Relaxed point defects in Al7P5Se3 (P3m1)

Each is one defect in a periodic cell, named by the atoms that it adds and removes. Nearby atoms may have rearranged, and its site needn't be the most stable one. Unless it was free, the lattice is the bulk crystal's, which may come from another functional.

Si in place of one P atom (Al28P19Se12Si, charge +1), relaxed in r2SCAN+rVV10:
60
Lattice="-7.7054 0 -6.3527 3.8527 -6.6731 -6.3527 -11.5582 -6.6731 6.3527" pbc="T T T"
P -7.712 -8.891 -10.436
P -5.819 -5.625 -10.317
Al -5.873 -7.86 -9.559
Al -3.856 -4.613 -9.571
P -7.692 -4.469 -7.153
P -11.546 -11.118 -7.141
Se -5.838 -7.85 -7.094
Se -1.812 -7.866 -7.095
Se -9.492 -7.845 -7.09
Se -3.842 -4.392 -7.123
Al -13.452 -12.262 -6.318
Al -11.493 -8.896 -6.292
Al -3.833 -8.907 -6.284
Al -9.61 -5.577 -6.287
Al -5.784 -5.586 -6.29
Al -1.902 -5.593 -6.306
Al 1.909 -5.598 -6.317
Al -7.701 -2.258 -6.308
P -3.876 -2.253 -4.11
P -13.454 -12.315 -3.964
P -7.689 -8.864 -4.026
P -13.452 -5.488 -3.964
P -9.61 -12.243 -3.927
P -11.466 -8.885 -3.928
P -3.849 -8.866 -3.914
P -9.653 -5.565 -3.916
P -5.762 -5.576 -3.921
P -1.947 -5.582 -3.946
P -7.716 -2.203 -3.948
Si -15.417 -8.897 -3.598
Al -11.559 -11.131 -3.198
Al -7.737 -10.983 -3.172
Al -9.508 -7.803 -3.152
Al -5.838 -7.822 -3.165
Al -1.842 -7.829 -3.2
Al -13.351 -7.697 -3.236
Al -0.018 -4.462 -3.192
Al -7.706 -4.442 -3.202
Al -3.846 -4.375 -3.219
Al -11.544 -4.325 -3.21
Al -5.702 -1.21 -3.205
Al -2.063 -1.161 -3.227
P -11.556 -11.137 -0.812
Se -17.243 -7.862 -0.796
Se -13.56 -7.821 -0.787
P -7.696 -4.445 -0.803
Se -3.816 -4.363 -0.758
Se -1.993 -1.185 -0.769
Se -7.701 -11.027 -0.671
Se -5.839 -7.84 -0.662
Se -11.558 -4.348 -0.746
Se -9.524 -7.838 -0.648
Al -11.574 -8.923 0.036
Al -5.758 -5.526 0.034
Al -13.478 -5.547 0.058
Al -9.629 -5.522 0.058
P -11.651 -8.9 2.386
P -9.685 -5.479 2.419
Al -9.785 -7.703 3.113
Al -7.706 -4.429 3.174

Si in place of one P atom (Al56P39Se24Si, charge -1), relaxed in r2SCAN+rVV10:
120
Lattice="0 0 -12.7054 -7.7054 -13.3462 0 -15.4109 0 0" pbc="T T T"
Al -21.189 -12.228 -12.629
Al -17.336 -12.233 -12.643
Al -13.472 -12.227 -12.644
Al -9.619 -12.231 -12.627
Al -19.269 -8.898 -12.628
Al -11.55 -8.896 -12.628
Al -17.333 -5.559 -12.645
Al -13.478 -5.564 -12.645
Al -9.625 -5.564 -12.629
Al -5.774 -5.571 -12.628
Al -15.41 -2.225 -12.645
Al -7.704 -2.233 -12.644
Si -7.712 -8.894 -10.679
P -15.415 -8.897 -10.402
P -11.561 -2.221 -10.403
P -3.858 -2.221 -10.403
P -21.206 -12.259 -10.274
P -9.607 -12.262 -10.272
P -17.318 -12.245 -10.281
P -13.492 -12.237 -10.283
P -19.251 -8.87 -10.273
P -11.574 -8.865 -10.273
P -17.35 -5.567 -10.282
P -13.469 -5.569 -10.28
P -9.666 -5.56 -10.273
P -5.743 -5.568 -10.273
P -15.413 -2.209 -10.281
P -7.706 -2.214 -10.282
Al -19.272 -11.116 -9.555
Al -11.536 -11.112 -9.555
Al -15.406 -11.035 -9.557
Al -7.7 -10.973 -9.59
Al -9.51 -7.852 -9.589
Al -5.907 -7.863 -9.589
Al -17.264 -7.832 -9.558
Al -13.563 -7.835 -9.557
Al -7.701 -4.469 -9.555
Al -11.554 -4.355 -9.557
Al -3.855 -4.356 -9.56
Al -13.408 -1.151 -9.558
Al -9.705 -1.16 -9.557
Al -5.707 -1.152 -9.557
Al -2.009 -1.156 -9.557
Al -15.409 -4.449 -9.541
P -19.255 -11.123 -7.151
P -11.548 -11.123 -7.15
Se -15.406 -11.019 -7.086
Se -7.698 -11.033 -7.088
Se -17.253 -7.831 -7.09
Se -13.572 -7.839 -7.087
Se -9.56 -7.825 -7.091
Se -5.855 -7.833 -7.087
P -7.695 -4.452 -7.15
P -15.402 -4.45 -7.138
Se -11.554 -4.345 -7.087
Se -3.847 -4.346 -7.089
Se -13.401 -1.16 -7.09
Se -9.719 -1.166 -7.086
Se -5.695 -1.158 -7.089
Se -2.015 -1.167 -7.086
Al -21.189 -12.226 -6.301
Al -17.339 -12.232 -6.298
Al -13.472 -12.226 -6.299
Al -9.618 -12.231 -6.302
Al -19.27 -8.898 -6.302
Al -11.55 -8.898 -6.301
Al -17.333 -5.558 -6.298
Al -13.477 -5.564 -6.297
Al -9.624 -5.565 -6.303
Al -5.773 -5.572 -6.301
Al -15.411 -2.224 -6.298
Al -7.704 -2.235 -6.299
P -15.412 -8.895 -4.038
P -7.708 -8.896 -4.048
P -11.561 -2.223 -4.038
P -3.854 -2.223 -4.039
P -21.196 -12.244 -3.936
P -17.319 -12.244 -3.929
P -13.495 -12.24 -3.931
P -9.619 -12.248 -3.935
P -19.257 -8.885 -3.937
P -11.564 -8.887 -3.937
P -17.351 -5.567 -3.931
P -13.465 -5.571 -3.928
P -9.644 -5.559 -3.939
P -5.76 -5.564 -3.935
P -15.412 -2.207 -3.93
P -7.705 -2.21 -3.931
Al -19.262 -11.121 -3.182
Al -11.55 -11.122 -3.181
Al -15.407 -11.037 -3.198
Al -7.702 -11.043 -3.218
Al -17.267 -7.826 -3.194
Al -13.554 -7.831 -3.194
Al -9.567 -7.82 -3.22
Al -5.845 -7.827 -3.218
Al -7.701 -4.453 -3.182
Al -15.407 -4.45 -3.185
Al -11.552 -4.364 -3.194
Al -3.852 -4.364 -3.194
Al -9.704 -1.157 -3.198
Al -5.707 -1.152 -3.199
Al -1.999 -1.153 -3.192
Al -13.413 -1.15 -3.194
P -19.259 -11.122 -0.783
P -11.544 -11.12 -0.781
Se -7.699 -11.036 -0.766
Se -9.561 -7.823 -0.768
Se -5.853 -7.832 -0.765
P -15.402 -4.45 -0.786
P -7.697 -4.456 -0.782
Se -15.405 -11.02 -0.732
Se -17.253 -7.833 -0.734
Se -13.571 -7.841 -0.731
Se -11.552 -4.345 -0.731
Se -3.849 -4.346 -0.731
Se -13.399 -1.159 -0.734
Se -9.719 -1.166 -0.732
Se -5.695 -1.158 -0.735
Se -2.016 -1.165 -0.729

Si in place of one P atom (Al56P39Se24Si, atomic moments summing to 0.3 μB), relaxed in r2SCAN+rVV10:
120
Lattice="0 0 -12.7054 -7.7054 -13.3462 0 -15.4109 0 0" pbc="T T T"
Al -9.637 -5.539 -12.65
Al -21.177 -12.242 -12.648
Al -17.335 -12.234 -12.649
Al -13.484 -12.23 -12.65
Al -9.643 -12.248 -12.649
Al -19.249 -8.901 -12.649
Al -11.58 -8.901 -12.648
Al -17.333 -5.554 -12.648
Al -13.484 -5.56 -12.649
Al -5.771 -5.543 -12.646
Al -15.414 -2.227 -12.648
Al -7.71 -2.224 -12.649
P -15.419 -8.897 -10.414
P -11.563 -2.218 -10.414
P -3.862 -2.219 -10.415
P -21.176 -12.286 -10.291
P -9.649 -12.289 -10.29
P -17.325 -12.242 -10.284
P -13.503 -12.239 -10.285
P -19.213 -8.883 -10.293
P -11.622 -8.883 -10.291
Si -7.717 -8.892 -10.298
P -17.356 -5.565 -10.283
P -13.472 -5.569 -10.283
P -9.676 -5.513 -10.293
P -5.74 -5.519 -10.288
P -15.417 -2.206 -10.283
P -7.712 -2.205 -10.284
Al -7.707 -11.156 -9.582
Al -15.414 -11.033 -9.557
Al -17.245 -7.823 -9.55
Al -9.675 -7.76 -9.581
Al -5.751 -7.767 -9.58
Al -11.575 -4.337 -9.55
Al -9.711 -1.154 -9.556
Al -5.71 -1.152 -9.557
Al -19.266 -11.12 -9.538
Al -11.558 -11.121 -9.539
Al -13.591 -7.826 -9.549
Al -15.412 -4.447 -9.546
Al -7.707 -4.448 -9.538
Al -3.841 -4.337 -9.549
Al -13.406 -1.174 -9.55
Al -2.017 -1.178 -9.549
P -19.263 -11.118 -7.141
P -11.551 -11.12 -7.142
Se -15.411 -11.017 -7.09
Se -7.705 -11.026 -7.107
Se -17.258 -7.832 -7.087
Se -13.575 -7.84 -7.083
Se -9.558 -7.825 -7.106
Se -5.863 -7.835 -7.103
P -15.407 -4.45 -7.147
P -7.702 -4.454 -7.142
Se -11.555 -4.345 -7.085
Se -3.853 -4.345 -7.083
Se -13.405 -1.156 -7.085
Se -9.725 -1.166 -7.088
Se -5.701 -1.156 -7.093
Se -2.02 -1.165 -7.083
Al -21.192 -12.225 -6.294
Al -17.34 -12.233 -6.3
Al -13.481 -12.226 -6.3
Al -9.627 -12.232 -6.295
Al -19.271 -8.896 -6.291
Al -11.556 -8.897 -6.293
Al -17.333 -5.555 -6.299
Al -13.485 -5.561 -6.3
Al -9.629 -5.561 -6.292
Al -5.779 -5.566 -6.294
Al -15.415 -2.23 -6.299
Al -7.71 -2.23 -6.3
P -15.418 -8.895 -4.053
P -11.566 -2.219 -4.052
P -3.861 -2.22 -4.051
P -7.712 -8.895 -4.042
P -21.212 -12.237 -3.928
P -17.323 -12.243 -3.934
P -13.505 -12.24 -3.935
P -9.617 -12.241 -3.927
P -19.272 -8.877 -3.924
P -11.562 -8.877 -3.926
P -17.354 -5.564 -3.936
P -13.473 -5.569 -3.936
P -9.651 -5.568 -3.925
P -5.766 -5.57 -3.925
P -15.416 -2.208 -3.936
P -7.712 -2.203 -3.935
Al -19.263 -11.122 -3.191
Al -11.562 -11.122 -3.192
Al -15.414 -11.033 -3.203
Al -7.709 -11.032 -3.191
Al -17.268 -7.822 -3.205
Al -13.565 -7.827 -3.204
Al -9.563 -7.825 -3.193
Al -5.86 -7.827 -3.19
Al -15.412 -4.448 -3.188
Al -11.563 -4.359 -3.206
Al -7.707 -4.444 -3.191
Al -3.853 -4.359 -3.204
Al -13.418 -1.152 -3.203
Al -9.712 -1.154 -3.201
Al -5.712 -1.151 -3.202
Al -2.004 -1.156 -3.205
P -19.258 -11.123 -0.793
P -11.556 -11.122 -0.792
P -15.406 -4.448 -0.789
P -7.701 -4.446 -0.792
Se -15.409 -11.014 -0.736
Se -7.705 -11.019 -0.711
Se -17.251 -7.826 -0.743
Se -13.583 -7.835 -0.74
Se -9.553 -7.83 -0.715
Se -5.87 -7.836 -0.709
Se -11.563 -4.339 -0.743
Se -3.846 -4.339 -0.74
Se -13.403 -1.164 -0.742
Se -9.728 -1.165 -0.734
Se -5.698 -1.159 -0.738
Se -2.02 -1.172 -0.74
